Relaxed crystal structures

Cd2TaN3 (Cmc21), relaxed in r2SCAN:
{"group": "Cmc2_1", "cell": {"a": 10.513, "b": 6.151, "c": 5.704}, "sites": [["Cd", "8b", 0.1672, 0.1633, 0], ["Ta", "4a", 0, 0.3398, 0.5065], ["N", "4a", 0, 0.3694, 0.1588], ["N", "8b", 0.1481, 0.1844, 0.605]]}

YIn2N3 (Cmc21), relaxed in r2SCAN:
{"group": "Cmc2_1", "cell": {"a": 10.951, "b": 6.319, "c": 5.674}, "sites": [["In", "8b", 0.1691, 0.168, 0], ["Y", "4a", 0, 0.3241, 0.504], ["N", "4a", 0, 0.3277, 0.1005], ["N", "8b", 0.1725, 0.1576, 0.6168]]}

InGa2N3 (Cc), relaxed in r2SCAN:
{"group": "Cc", "cell": {"a": 5.709, "b": 9.927, "c": 5.687, "beta": 109.05}, "sites": [["In", "4a", 0, 0.0869, 0], ["Ga", "4a", 0.001, 0.4174, -0.0016], ["Ga", "4a", -0.0014, 0.7456, -0.002], ["N", "4a", 0.3987, 0.0816, 0.1326], ["N", "4a", 0.3593, 0.4036, 0.1039], ["N", "4a", 0.3638, 0.7644, 0.1304]]}

InGa2N3 (P61), relaxed in r2SCAN:
{"group": "P6_1", "cell": {"a": 5.728, "c": 16.036}, "sites": [["In", "6a", 0.3375, -0.0009, 0], ["Ga", "6a", -0.0072, 0.3298, 0.0043], ["Ga", "6a", 0.669, 0.6737, 0.0005], ["N", "6a", 0.3345, 0.975, 0.1326], ["N", "6a", 0.9718, 0.3296, 0.1287], ["N", "6a", 0.6898, 0.6938, 0.1231]]}
